Relaxed structures: Fm-3m KCl(100) on R-3m BaSiF6(10-10)

5 cells of KCl(100) on 2 of BaSiF6(10-10), with [031] along [1-213]; the film is strained by +2.2% and −0.5% in the plane and +0.1% along its normal. The learned potential PET-MAD placed the film on the substrate, for up to three pairs of terminations. DFT then relaxed up to 6 Å on each side of the interface, with the rest of the substrate held and the rest of the film rigid, and the same atoms of each slab alone.

The interface (18 Ba, 30 Cl, 108 F, 30 K and 18 Si atoms), relaxed in r2SCAN+rVV10:
204
Lattice="6.9385 7.1311 0 -6.9385 7.1311 0 0 0 50.4" pbc="T T F"
F -2.319 7.128 6.75
F 4.619 7.128 6.75
F -0.245 1.175 7.408
F -0.235 5.965 7.41
F -0.245 8.306 7.408
F -0.235 13.097 7.41
Si -1.248 7.133 8.044
Si 5.69 7.133 8.044
Ba -4.761 7.133 8.225
Ba 2.178 7.133 8.225
F -2.25 5.926 8.774
F 4.688 5.926 8.774
F -2.258 8.334 8.771
F 4.68 8.334 8.771
F 0.153 3.567 8.873
F 0.153 10.698 8.873
F 2.195 2.389 9.41
F 2.198 4.743 9.409
F 2.195 9.521 9.41
F 2.198 11.874 9.409
F -0.284 7.136 9.489
F 6.655 7.136 9.489
Ba -2.217 3.567 10.189
Si 1.205 3.567 10.154
Ba -2.217 10.698 10.189
Si 1.205 10.698 10.154
F 0.265 2.373 10.912
F 0.264 4.763 10.911
F -4.483 7.131 10.911
F 2.455 7.131 10.911
F 0.265 9.504 10.912
F 0.264 11.894 10.911
F 2.275 3.567 11.472
F 2.275 10.698 11.472
F -2.479 5.947 11.589
F 4.459 5.947 11.589
F -2.481 8.313 11.588
F 4.457 8.313 11.588
Si -3.473 7.131 12.283
Ba -0.015 7.134 12.251
Si 3.466 7.131 12.283
Ba 6.924 7.134 12.251
F -2.156 3.565 12.968
F -4.469 5.944 12.966
F 2.47 5.944 12.966
F -4.469 8.319 12.966
F 2.47 8.319 12.966
F -2.156 10.697 12.968
F -0.157 2.378 13.653
F -0.157 4.753 13.653
F -2.47 7.131 13.651
F 4.469 7.131 13.651
F -0.157 9.509 13.653
F -0.157 11.884 13.653
Si -1.156 3.565 14.339
Ba 2.313 3.566 14.339
Si -1.156 10.697 14.339
Ba 2.313 10.697 14.339
F -2.156 2.378 15.024
F -2.156 4.753 15.024
F -6.782 7.131 15.026
F 0.157 7.131 15.026
F -2.156 9.509 15.024
F -2.156 11.884 15.024
F -0.157 3.565 15.71
F -4.782 5.944 15.712
F 2.156 5.944 15.712
F -4.782 8.319 15.712
F 2.156 8.319 15.712
F -0.157 10.697 15.71
Si -5.782 7.131 16.397
Ba -2.313 7.131 16.397
Si 1.156 7.131 16.397
Ba 4.626 7.131 16.397
F 0.157 1.188 17.083
F 2.47 3.566 17.085
F 0.157 5.944 17.083
F 0.157 8.319 17.083
F 2.47 10.697 17.085
F 0.157 13.075 17.083
F -2.47 4.753 17.77
F 4.469 4.753 17.77
F -4.782 7.131 17.769
F 2.156 7.131 17.769
F -2.47 9.509 17.77
F 4.469 9.509 17.77
Si -3.469 3.566 18.456
Ba 0 3.566 18.456
Si 3.469 3.566 18.456
Ba 0 10.697 18.456
F -4.469 4.753 19.142
F 2.47 4.753 19.142
F -2.156 7.131 19.143
F 4.783 7.131 19.143
F -4.469 9.509 19.142
F 2.47 9.509 19.142
F -0.157 1.188 19.829
F -2.47 3.565 19.827
F -0.157 5.944 19.829
F -0.157 8.319 19.829
F -2.47 10.697 19.827
F -0.157 13.075 19.829
Ba -4.626 7.132 20.537
Si -1.156 7.129 20.51
Ba 2.321 7.126 20.503
Si 5.783 7.129 20.517
F -2.149 5.944 21.195
F 4.787 5.948 21.22
F -2.145 8.318 21.197
F 4.785 8.324 21.175
F 0.055 3.547 21.324
F 0.06 10.701 21.309
F 2.071 2.36 21.872
F 2.075 4.736 21.865
F -0.148 7.138 21.881
F 6.78 7.141 21.885
F 2.056 9.501 21.898
F 2.068 11.892 21.855
Ba -2.384 3.551 22.567
Si 1.135 3.551 22.641
Ba -2.383 10.691 22.579
Si 1.124 10.718 22.634
F 2.652 7.034 23.164
F -4.342 7.169 23.287
F 0.146 2.392 23.399
F 0.161 4.745 23.375
F 0.141 9.54 23.393
F 0.128 11.898 23.358
F 2.207 3.546 23.911
F -2.383 5.889 23.911
F 4.592 8.306 23.903
F 2.176 10.752 23.907
F -2.324 8.29 24.014
F 4.602 5.911 24.051
Ba 0.155 7.148 24.559
Si 3.547 7.15 24.614
Ba -6.8 7.119 24.672
Si -3.346 7.077 24.679
F 2.505 8.359 25.107
F -4.383 5.933 25.311
F 2.541 5.986 25.296
F -4.289 8.261 25.409
F -2.266 6.966 25.981
F 4.489 7.251 25.994
K 3.441 4.827 27.707
Cl -0.222 13.359 27.705
Cl 0.665 3.247 27.843
K -4.415 7.628 28.021
K 0.915 10.476 28.018
Cl 1.842 7.528 28.08
K 4.812 8.912 28.053
Cl -1.839 9.286 28.05
Cl -3.334 4.59 28.225
K -0.803 6.104 28.24
K 0.823 3.295 31.037
Cl 3.591 4.781 30.996
K -0.529 13.277 31.044
Cl -4.697 7.593 31.113
K 2.164 7.578 31.147
Cl 4.987 8.945 31.125
K -1.945 9.08 31.13
Cl 0.824 10.452 31.146
K -3.352 4.694 31.22
Cl -0.606 6.152 31.216
Cl 0.822 3.306 34.24
Cl -3.341 4.733 34.24
K 3.598 4.733 34.24
K -0.565 6.159 34.24
K -4.728 7.585 34.24
Cl 2.21 7.585 34.24
Cl -1.953 9.011 34.24
K 4.986 9.011 34.24
K 0.822 10.438 34.24
Cl -0.565 13.29 34.24
K 0.822 3.306 37.362
K -3.341 4.733 37.362
Cl 3.598 4.733 37.362
Cl -0.565 6.159 37.362
Cl -4.728 7.585 37.362
K 2.21 7.585 37.362
K -1.953 9.011 37.362
Cl 4.986 9.011 37.362
Cl 0.822 10.438 37.362
K -0.565 13.29 37.362
Cl 0.826 3.313 40.481
Cl -3.337 4.739 40.481
K 3.605 4.74 40.482
K -0.558 6.166 40.482
K -4.721 7.592 40.482
Cl 2.214 7.591 40.481
Cl -1.95 9.018 40.481
K 4.992 9.018 40.482
K 0.829 10.444 40.482
Cl -0.562 13.296 40.481
K 0.821 3.311 43.568
K -3.342 4.737 43.568
Cl 3.596 4.738 43.595
Cl -0.567 6.164 43.595
Cl -4.73 7.59 43.595
K 2.209 7.59 43.568
K -1.954 9.016 43.568
Cl 4.984 9.017 43.595
Cl 0.821 10.443 43.595
K -0.567 13.294 43.568

The strained slab of Fm-3m KCl(100) alone (30 Cl and 30 K atoms), relaxed in r2SCAN+rVV10:
60
Lattice="6.9385 7.1311 0 -6.9385 7.1311 0 0 0 28.8" pbc="T T F"
Cl 0.826 3.284 6.614
Cl -3.337 4.715 6.606
K 3.599 4.713 6.639
K -0.566 6.139 6.641
K -4.719 7.563 6.636
Cl 2.215 7.569 6.609
Cl -1.95 8.994 6.614
K 4.994 8.987 6.635
K 0.826 10.418 6.632
Cl -0.558 13.268 6.61
K 0.83 3.283 9.717
K -3.333 4.707 9.721
Cl 3.603 4.71 9.725
Cl -0.56 6.138 9.725
Cl -4.723 7.561 9.725
K 2.219 7.561 9.718
K -1.949 8.991 9.718
Cl 4.99 8.99 9.724
Cl 0.827 10.414 9.72
K -0.558 13.265 9.716
Cl 0.829 3.28 12.838
Cl -3.335 4.706 12.838
K 3.604 4.706 12.838
K -0.559 6.132 12.838
K -4.722 7.558 12.838
Cl 2.216 7.558 12.838
Cl -1.947 8.985 12.838
K 4.992 8.985 12.838
K 0.828 10.411 12.838
Cl -0.559 13.263 12.838
K 0.829 3.28 15.96
K -3.335 4.706 15.96
Cl 3.604 4.706 15.96
Cl -0.559 6.132 15.96
Cl -4.722 7.558 15.96
K 2.216 7.558 15.96
K -1.947 8.985 15.96
Cl 4.992 8.985 15.96
Cl 0.828 10.411 15.96
K -0.559 13.263 15.96
Cl 0.832 3.286 19.08
Cl -3.331 4.712 19.08
K 3.611 4.713 19.081
K -0.552 6.139 19.081
K -4.715 7.565 19.081
Cl 2.22 7.565 19.08
Cl -1.943 8.991 19.08
K 4.999 8.992 19.081
K 0.835 10.418 19.081
Cl -0.556 13.27 19.08
K 0.827 3.284 22.167
K -3.336 4.71 22.167
Cl 3.602 4.711 22.194
Cl -0.561 6.138 22.194
Cl -4.724 7.564 22.194
K 2.215 7.563 22.167
K -1.948 8.989 22.167
Cl 4.99 8.99 22.194
Cl 0.827 10.416 22.194
K -0.56 13.268 22.167
